Relaxed crystal structures

BaCaCu2Si2 (P-3m1), relaxed in r2SCAN:
{"group": "P-3m1", "cell": {"a": 4.1, "c": 9.259}, "sites": [["Ca", "1a", 0, 0, 0], ["Ba", "1b", 0, 0, 0.5], ["Cu", "2d", "1/3", "2/3", 0.2235], ["Si", "2d", "1/3", "2/3", 0.7704]]}

BaCaCuGa (Amm2), relaxed in r2SCAN:
{"group": "Amm2", "cell": {"a": 4.432, "b": 4.4, "c": 12.475}, "sites": [["Ca", "2a", 0, 0, 0.117], ["Ba", "2b", 0.5, 0, 0.8424], ["Cu", "2a", 0, 0, 0.4637], ["Ga", "2b", 0.5, 0, 0.5526]]}

CaCu2Si (P63/mmc), relaxed in PBEsol:
{"group": "P6_3/mmc", "cell": {"a": 4.05, "c": 9.789}, "sites": [["Ca", "2c", "1/3", "2/3", 0.25], ["Cu", "4f", "1/3", "2/3", 0.5451], ["Si", "2a", 0, 0, 0]]}

CaCu2Zn3 (P6/mmm), relaxed in PBEsol:
{"group": "P6/mmm", "cell": {"a": 5.179, "c": 4.076}, "sites": [["Ca", "1a", 0, 0, 0], ["Cu", "2c", "1/3", "2/3", 0], ["Zn", "3g", 0.5, 0, 0.5]]}

CaCuZn (Pnma), relaxed in PBEsol:
{"group": "Pnma", "cell": {"a": 7.069, "b": 4.39, "c": 7.289}, "sites": [["Ca", "4c", 0.0075, 0.25, 0.6946], ["Cu", "4c", 0.3111, 0.25, 0.4087], ["Zn", "4c", 0.1773, 0.25, 0.0838]]}

CaCu3Ga2 (Cmmm), relaxed in PBEsol:
{"group": "Cmmm", "cell": {"a": 5.199, "b": 8.794, "c": 4.08}, "sites": [["Ca", "2a", 0, 0, 0], ["Cu", "4i", 0, 0.3375, 0], ["Ga", "4f", 0.25, 0.25, 0.5], ["Cu", "2c", 0.5, 0, 0.5]]}

BaCa2Cu6Zn9 (P6/mmm), relaxed in r2SCAN:
{"group": "P6/mmm", "cell": {"a": 9.258, "c": 4.085}, "sites": [["Ba", "1a", 0, 0, 0], ["Ca", "2c", "1/3", "2/3", 0], ["Cu", "6j", 0.3432, 0, 0], ["Zn", "3g", 0.5, 0, 0.5], ["Zn", "6m", 0.1753, 0.3506, 0.5]]}

CaCu2CdZn2 (Cmmm), relaxed in r2SCAN:
{"group": "Cmmm", "cell": {"a": 5.163, "b": 9.67, "c": 4.18}, "sites": [["Ca", "2a", 0, 0, 0], ["Cu", "4i", 0, 0.309, 0], ["Zn", "4f", 0.25, 0.25, 0.5], ["Cd", "2c", 0.5, 0, 0.5]]}

Ca2Cu3ZnSi4 (P-4m2), relaxed in PBEsol:
{"group": "P-4m2", "cell": {"a": 4.001, "c": 10.037}, "sites": [["Ca", "2g", 0, 0.5, 0.745], ["Zn", "1a", 0, 0, 0], ["Cu", "1b", 0.5, 0.5, 0], ["Cu", "1c", 0.5, 0.5, 0.5], ["Cu", "1d", 0, 0, 0.5], ["Si", "2g", 0, 0.5, 0.1383], ["Si", "2g", 0, 0.5, 0.3727]]}

Ca2NiCu3Si4 (P-4m2), relaxed in r2SCAN:
{"group": "P-4m2", "cell": {"a": 4.025, "c": 9.743}, "sites": [["Ca", "2g", 0, 0.5, 0.7516], ["Ni", "1a", 0, 0, 0], ["Cu", "1b", 0.5, 0.5, 0], ["Cu", "1c", 0.5, 0.5, 0.5], ["Cu", "1d", 0, 0, 0.5], ["Si", "2g", 0, 0.5, 0.1232], ["Si", "2g", 0, 0.5, 0.3691]]}

SrCaCu4Si4 (P4/mmm), relaxed in r2SCAN:
{"group": "P4/mmm", "cell": {"a": 4.113, "c": 9.85}, "sites": [["Ca", "1a", 0, 0, 0], ["Sr", "1d", 0.5, 0.5, 0.5], ["Cu", "4i", 0, 0.5, 0.2459], ["Si", "2h", 0.5, 0.5, 0.1203], ["Si", "2g", 0, 0, 0.3745]]}
